Relaxed structures: I4/mmm Na2HgO2(001) on I4/mmm K2HgO2(001)

5 cells of Na2HgO2(001) on 4 of K2HgO2(001), with [120] along [010]; the film is strained by +3.0% and +3.0% in the plane and −0.5% along its normal. The learned potential PET-MAD placed the film on the substrate, for up to three pairs of terminations. DFT then relaxed up to 6 Å on each side of the interface, with the rest of the substrate held and the rest of the film rigid, and the same atoms of each slab alone.

The interface (27 Hg, 24 K, 30 Na and 54 O atoms), relaxed in r2SCAN+rVV10:
135
Lattice="7.7119 0 0 0 7.7119 0 0 0 51.84" pbc="T T F"
K 1.935 1.931 6.625
K 5.791 1.931 6.625
K 1.935 5.787 6.625
K 5.791 5.787 6.625
O 0.008 0.003 7.046
O 3.864 0.003 7.046
O 0.008 3.859 7.046
O 3.864 3.859 7.046
Hg 0.004 0.003 9.02
Hg 3.86 0.003 9.02
Hg 0.004 3.859 9.02
Hg 3.86 3.859 9.02
O 3.851 3.855 10.991
O 7.707 3.855 10.991
O 3.851 7.711 10.991
O 7.707 7.711 10.991
K 1.928 1.928 11.376
K 5.784 1.928 11.376
K 1.928 5.784 11.376
K 5.784 5.784 11.376
K 0 0 13.616
K 3.856 0 13.616
K 0 3.856 13.616
K 3.856 3.856 13.616
O 1.928 1.928 14.007
O 5.784 1.928 14.007
O 1.928 5.784 14.007
O 5.784 5.784 14.007
Hg 1.928 1.928 15.993
Hg 5.784 1.928 15.993
Hg 1.928 5.784 15.993
Hg 5.784 5.784 15.993
O 1.928 1.928 17.979
O 5.784 1.928 17.979
O 1.928 5.784 17.979
O 5.784 5.784 17.979
K 0 0 18.37
K 3.856 0 18.37
K 0 3.856 18.37
K 3.856 3.856 18.37
K 1.928 1.928 20.61
K 5.784 1.928 20.61
K 1.928 5.784 20.61
K 5.784 5.784 20.61
O -0.001 3.86 21.006
O 3.86 3.857 21.006
O 3.857 7.708 21.006
O 7.707 7.711 21.007
Hg 3.875 0.022 22.971
Hg 7.698 3.828 22.971
Hg 3.832 3.869 22.971
Hg 0.026 7.692 22.972
O 3.88 0.049 24.937
O 7.697 3.796 24.936
O 3.805 3.869 24.937
O 0.058 7.686 24.938
K 1.932 1.922 25.053
K 5.786 5.775 25.23
K 5.789 1.922 25.508
K 1.934 5.78 25.507
Na 3.881 0.504 27.218
Na 7.699 3.345 27.217
Na 3.354 3.871 27.218
Na 0.513 7.69 27.217
O 1.934 1.924 27.67
O 6.097 0.359 27.809
O 5.484 3.493 27.805
O 0.369 5.474 27.807
O 3.502 6.087 27.806
Na 5.792 5.782 27.913
Hg 1.937 1.921 29.666
Hg 6.36 0.435 29.762
Hg 5.227 3.41 29.759
Hg 0.45 5.211 29.761
Hg 3.425 6.344 29.761
O 1.94 1.919 31.636
O 6.589 0.399 31.725
O 5.004 3.437 31.723
O 0.421 4.983 31.723
O 3.459 6.567 31.724
Na 4.233 1.144 32.063
Na 7.358 2.694 32.063
Na 2.715 4.212 32.063
Na 5.796 5.775 32.076
Na 1.165 7.338 32.064
Na 6.568 0.377 33.998
Na 1.94 1.919 33.998
Na 5.025 3.462 33.998
Na 0.398 5.004 33.998
Na 3.483 6.546 33.998
O 4.253 1.148 34.356
O 7.338 2.69 34.356
O 2.711 4.233 34.356
O 5.795 5.775 34.356
O 1.168 7.318 34.356
Hg 4.251 1.147 36.349
Hg 7.336 2.69 36.349
Hg 2.709 4.232 36.349
Hg 5.793 5.774 36.349
Hg 1.166 7.317 36.349
O 4.253 1.147 38.342
O 7.338 2.69 38.342
O 2.711 4.232 38.342
O 5.796 5.774 38.342
O 1.169 7.317 38.342
Na 6.568 0.376 38.7
Na 1.94 1.919 38.7
Na 5.025 3.461 38.7
Na 0.398 5.003 38.7
Na 3.483 6.546 38.7
Na 4.254 1.148 40.618
Na 7.339 2.69 40.618
Na 2.712 4.233 40.618
Na 5.796 5.775 40.618
Na 1.169 7.317 40.618
O 6.563 0.377 40.968
O 1.936 1.919 40.968
O 5.02 3.462 40.968
O 0.393 5.004 40.968
O 3.478 6.546 40.968
Hg 6.566 0.374 42.948
Hg 1.939 1.917 42.948
Hg 5.024 3.459 42.948
Hg 0.397 5.002 42.948
Hg 3.482 6.544 42.948
O 6.577 0.374 44.937
O 1.949 1.916 44.937
O 5.034 3.459 44.937
O 0.407 5.001 44.937
O 3.492 6.543 44.937
Na 4.261 1.146 45.232
Na 7.345 2.688 45.232
Na 2.718 4.231 45.232
Na 5.803 5.773 45.232
Na 1.176 7.315 45.232

The strained slab of I4/mmm Na2HgO2(001) alone (15 Hg, 30 Na and 30 O atoms), relaxed in r2SCAN+rVV10:
75
Lattice="7.7119 0 0 0 7.7119 0 0 0 32" pbc="T T F"
Na 4.266 1.147 7.113
Na 7.351 2.69 7.113
Na 2.724 4.232 7.113
Na 5.808 5.775 7.113
Na 1.181 7.317 7.113
O 6.58 0.376 7.412
O 1.953 1.918 7.412
O 5.038 3.461 7.412
O 0.411 5.003 7.412
O 3.496 6.546 7.412
Hg 6.574 0.377 9.392
Hg 1.947 1.919 9.392
Hg 5.032 3.462 9.392
Hg 0.405 5.004 9.392
Hg 3.489 6.546 9.392
O 6.567 0.377 11.367
O 1.94 1.919 11.367
O 5.025 3.462 11.367
O 0.398 5.004 11.367
O 3.482 6.547 11.367
Na 4.255 1.148 11.728
Na 7.341 2.69 11.728
Na 2.713 4.232 11.728
Na 5.798 5.775 11.727
Na 1.171 7.318 11.728
Na 6.569 0.377 13.651
Na 1.942 1.919 13.651
Na 5.027 3.462 13.651
Na 0.399 5.004 13.651
Na 3.484 6.546 13.651
O 4.254 1.148 14.009
O 7.339 2.691 14.009
O 2.712 4.233 14.009
O 5.797 5.775 14.009
O 1.17 7.318 14.009
Hg 4.252 1.147 16.002
Hg 7.337 2.69 16.002
Hg 2.71 4.232 16.002
Hg 5.795 5.775 16.002
Hg 1.167 7.317 16.002
O 4.255 1.147 17.995
O 7.339 2.69 17.995
O 2.712 4.232 17.995
O 5.797 5.775 17.995
O 1.17 7.317 17.995
Na 6.569 0.377 18.353
Na 1.942 1.919 18.353
Na 5.027 3.461 18.353
Na 0.399 5.004 18.353
Na 3.484 6.546 18.353
Na 4.255 1.148 20.271
Na 7.34 2.691 20.271
Na 2.713 4.233 20.271
Na 5.798 5.775 20.271
Na 1.17 7.318 20.271
O 6.564 0.377 20.621
O 1.937 1.919 20.621
O 5.022 3.462 20.621
O 0.395 5.004 20.621
O 3.479 6.547 20.621
Hg 6.568 0.375 22.601
Hg 1.941 1.917 22.601
Hg 5.025 3.459 22.601
Hg 0.398 5.002 22.601
Hg 3.483 6.544 22.601
O 6.578 0.374 24.59
O 1.951 1.916 24.59
O 5.035 3.459 24.59
O 0.408 5.001 24.59
O 3.493 6.544 24.59
Na 4.262 1.146 24.885
Na 7.347 2.688 24.885
Na 2.719 4.231 24.885
Na 5.804 5.773 24.885
Na 1.177 7.315 24.885
